Relaxed surfaces of Mg3SSe2 (Cmc21)

Miller indices refer to the conventional cell with roughly a = 12.4 Å, b = 7.2 Å, c = 6.7 Å. A slab's termination, or an adsorbate's site, needn't be the most stable one. Unless it was free, the lattice is the bulk crystal's, which may come from another functional.

A (100) slab (12 Mg, 4 S and 8 Se atoms), relaxed in r2SCAN+rVV10:
24
Lattice="6.6672 0 0 0 7.1758 0 0 0 24.6428" pbc="T T F"
Se 3.315 2.261 6.993
Se 6.649 4.915 6.993
Mg 5.692 2.693 7.595
Mg 2.359 4.483 7.595
Mg 2.518 1.109 9.104
Mg 5.851 6.067 9.104
S 0.042 1.201 9.224
S 3.375 5.975 9.224
Se 3.39 2.371 11.205
Se 0.056 4.805 11.205
Mg 5.971 2.343 11.272
Mg 2.637 4.833 11.272
Se 0.056 1.217 13.438
Mg 2.637 1.245 13.371
Mg 5.971 5.931 13.371
Se 3.39 5.959 13.438
S 3.375 2.387 15.418
S 0.042 4.789 15.418
Mg 5.851 2.479 15.539
Mg 2.518 4.697 15.539
Mg 2.359 0.895 17.048
Mg 5.692 6.281 17.048
Se 6.649 1.327 17.65
Se 3.315 5.849 17.65

A (110) slab (12 Mg, 4 S and 8 Se atoms), relaxed in r2SCAN+rVV10 with the first 8 atoms held:
24
Lattice="6.6672 0 0 0 7.182 0 0 0 24.7483" pbc="T T F"
Mg 2.57 2.367 11.237
Se 6.666 2.394 11.279
Se 3.333 4.812 11.331
Mg 5.903 4.84 11.372
Mg 5.903 1.133 13.376
Se 3.333 1.183 13.379
Mg 2.452 5.96 13.446
S 6.664 5.987 13.399
Se 3.262 4.907 7
S 6.623 2.339 7.133
Mg 5.64 4.444 7.537
Mg 2.238 2.718 7.606
Mg 5.808 1.249 9.114
S 3.333 1.246 9.197
Se 0.01 6.018 9.233
Mg 2.603 6.068 9.163
Se 0.017 2.435 15.433
S 3.335 4.849 15.439
Mg 5.817 4.864 15.446
Mg 2.61 2.488 15.518
Mg 2.33 6.315 17.096
Mg 5.661 0.934 17.195
Se 6.611 5.866 17.642
Se 3.269 1.361 17.698

A (310) slab (18 Mg, 6 S and 12 Se atoms), relaxed in r2SCAN+rVV10:
36
Lattice="6.6672 0 0 0 12.4325 0 0 0 22.8553" pbc="T T F"
Se 6.594 2.088 6.986
Se 6.611 6.247 7.04
S 6.645 10.345 7.169
Mg 2.271 2.079 7.66
Mg 2.269 6.3 7.794
Mg 2.205 10.296 7.825
Mg 5.999 12.398 8.236
Mg 6.007 4.155 8.343
Mg 5.878 8.343 8.258
Se 3.395 4.161 8.526
S 3.39 8.312 8.512
Se 3.404 12.416 8.477
Se 0.101 8.285 10.731
Se 0.089 0.059 10.751
S 0.076 4.131 10.751
Mg 2.678 8.292 10.886
Mg 2.656 0.091 10.96
Mg 2.527 4.081 10.965
Mg 5.86 2.16 11.89
Mg 5.99 6.15 11.895
Mg 6.012 10.382 11.969
S 3.41 2.11 12.105
Se 3.422 6.183 12.104
Se 3.435 10.388 12.125
Se 0.062 2.08 14.329
S 0.057 10.361 14.343
Se 0.071 6.258 14.379
Mg 2.674 2.086 14.512
Mg 2.666 6.276 14.619
Mg 2.545 10.331 14.597
Mg 5.539 8.378 15.03
Mg 5.603 12.373 15.061
Mg 5.605 4.162 15.195
S 3.311 8.329 15.686
Se 3.278 12.427 15.816
Se 3.26 4.153 15.869

A (010) slab (18 Mg, 6 S and 12 Se atoms), relaxed in r2SCAN+rVV10:
36
Lattice="6.6672 0 0 0 12.4432 0 0 0 22.8514" pbc="T T F"
Se 3.277 4.177 7.044
Se 3.277 8.267 7.044
S 3.301 0 7.117
Mg 5.548 0 7.689
Mg 5.607 4.217 7.786
Mg 5.607 8.226 7.786
Mg 2.668 2.03 8.24
Mg 2.668 10.413 8.24
Mg 2.552 6.222 8.363
Se 0.073 2.07 8.476
Se 0.073 10.374 8.476
S 0.045 6.222 8.55
S 3.417 6.222 10.727
Se 3.418 2.062 10.757
Se 3.418 10.381 10.757
Mg 5.877 6.222 10.881
Mg 5.986 2.006 10.959
Mg 5.986 10.437 10.959
Mg 2.652 4.215 11.892
Mg 2.652 8.228 11.892
Mg 2.543 0 11.971
S 0.083 0 12.124
Se 0.085 4.159 12.094
Se 0.085 8.284 12.094
S 3.379 0 14.301
Se 3.406 4.152 14.375
Se 3.406 8.291 14.375
Mg 5.885 0 14.488
Mg 6.002 4.191 14.611
Mg 6.002 8.252 14.611
Mg 2.273 2.005 15.065
Mg 2.273 10.438 15.065
Mg 2.214 6.222 15.163
S 6.635 6.222 15.734
Se 6.611 2.045 15.808
Se 6.611 10.398 15.808
